Relaxed structures from a DFT study of CCHCHC(C)C adsorbed on Ru(0001)

They can include metastable forms and reference structures, such as a clean host or a free molecule. Learned potentials proposed many of the starting structures, and made any amorphous part.

A slab (C6H2Ru64), relaxed in rev-vdW-DF2 with the first 32 atoms held:
72
Lattice="10.8425 0 0 -5.4212 9.3898 0 0 0 22.5" pbc="T T F"
Ru 0 1.565 6
Ru 2.711 1.565 6
Ru 5.421 1.565 6
Ru 8.132 1.565 6
Ru -1.355 3.912 6
Ru 1.355 3.912 6
Ru 4.066 3.912 6
Ru 6.777 3.912 6
Ru -2.711 6.26 6
Ru 0 6.26 6
Ru 2.711 6.26 6
Ru 5.421 6.26 6
Ru -4.066 8.607 6
Ru -1.355 8.607 6
Ru 1.355 8.607 6
Ru 4.066 8.607 6
Ru 1.355 0.783 8.138
Ru 4.066 0.783 8.138
Ru 6.777 0.783 8.138
Ru 9.487 0.783 8.138
Ru 0 3.13 8.138
Ru 2.711 3.13 8.138
Ru 5.421 3.13 8.138
Ru 8.132 3.13 8.138
Ru -1.355 5.477 8.138
Ru 1.355 5.477 8.138
Ru 4.066 5.477 8.138
Ru 6.777 5.477 8.138
Ru -2.711 7.825 8.138
Ru 0 7.825 8.138
Ru 2.711 7.825 8.138
Ru 5.421 7.825 8.138
Ru 4.075 3.857 10.232
Ru 2.66 6.291 10.22
Ru 5.481 6.281 10.227
Ru -0.004 1.55 10.287
Ru 2.726 1.568 10.275
Ru 5.414 1.581 10.285
Ru 8.146 1.553 10.279
Ru -1.348 3.908 10.276
Ru 1.372 3.903 10.308
Ru 6.772 3.896 10.3
Ru -2.695 6.255 10.262
Ru 0.005 6.264 10.257
Ru -4.059 8.615 10.284
Ru -1.355 8.601 10.28
Ru 1.361 8.607 10.27
Ru 4.053 8.613 10.264
Ru 4.109 5.505 12.179
Ru 4.074 0.742 12.338
Ru 1.406 0.823 12.341
Ru 6.739 0.808 12.339
Ru -0.003 3.103 12.348
Ru 8.141 3.102 12.346
Ru -1.341 5.478 12.332
Ru 6.861 5.468 12.328
Ru -2.686 7.824 12.326
Ru -0.021 7.854 12.336
Ru 1.284 5.429 12.407
Ru 5.518 7.776 12.41
Ru 9.497 0.786 12.461
Ru 2.688 3.126 12.456
Ru 5.44 3.15 12.477
Ru 2.657 7.814 12.493
C 2.67 6.133 13.62
C 4.024 4.096 13.677
C 4.063 8.56 13.695
C 3.834 5.49 14.232
C 4.931 6.375 14.618
C 4.922 7.814 14.574
H 5.795 5.907 15.106
H 5.648 8.332 15.209

A slab (C6H2Ru64), relaxed in rev-vdW-DF2 with the first 32 atoms held:
72
Lattice="10.8425 0 0 -5.4212 9.3898 0 0 0 22.5" pbc="T T F"
Ru 0 1.565 6
Ru 2.711 1.565 6
Ru 5.421 1.565 6
Ru 8.132 1.565 6
Ru -1.355 3.912 6
Ru 1.355 3.912 6
Ru 4.066 3.912 6
Ru 6.777 3.912 6
Ru -2.711 6.26 6
Ru 0 6.26 6
Ru 2.711 6.26 6
Ru 5.421 6.26 6
Ru -4.066 8.607 6
Ru -1.355 8.607 6
Ru 1.355 8.607 6
Ru 4.066 8.607 6
Ru 1.355 0.783 8.138
Ru 4.066 0.783 8.138
Ru 6.777 0.783 8.138
Ru 9.487 0.783 8.138
Ru 0 3.13 8.138
Ru 2.711 3.13 8.138
Ru 5.421 3.13 8.138
Ru 8.132 3.13 8.138
Ru -1.355 5.477 8.138
Ru 1.355 5.477 8.138
Ru 4.066 5.477 8.138
Ru 6.777 5.477 8.138
Ru -2.711 7.825 8.138
Ru 0 7.825 8.138
Ru 2.711 7.825 8.138
Ru 5.421 7.825 8.138
Ru -1.384 8.624 10.232
Ru 5.454 1.548 10.284
Ru 0.007 1.561 10.277
Ru 2.71 1.56 10.269
Ru 8.13 1.559 10.287
Ru -1.351 3.917 10.287
Ru 1.346 3.906 10.253
Ru 4.072 3.903 10.266
Ru 6.783 3.909 10.267
Ru -2.68 6.24 10.284
Ru -0.006 6.246 10.268
Ru 2.721 6.254 10.279
Ru 5.433 6.26 10.266
Ru -4.062 8.61 10.269
Ru 1.364 8.619 10.268
Ru 4.067 8.619 10.253
Ru 1.331 0.796 12.332
Ru 9.518 0.799 12.329
Ru 0.001 3.095 12.329
Ru 2.697 3.149 12.328
Ru 5.431 3.098 12.337
Ru 8.119 3.137 12.345
Ru 4.088 5.465 12.326
Ru 6.81 5.485 12.337
Ru 5.398 7.827 12.328
Ru 4.036 0.925 12.386
Ru 1.431 5.443 12.388
Ru -2.849 7.78 12.386
Ru 2.779 7.776 12.388
Ru -0.077 7.87 12.382
Ru 6.816 0.784 12.484
Ru -1.337 5.442 12.484
C -1.625 8.763 13.573
C 0.215 6.275 13.69
C 1.45 8.414 13.691
C 0.506 7.533 14.404
C -1.487 8.683 15.013
C -0.385 8.047 15.463
H -2.252 9.125 15.659
H -0.136 7.903 16.516
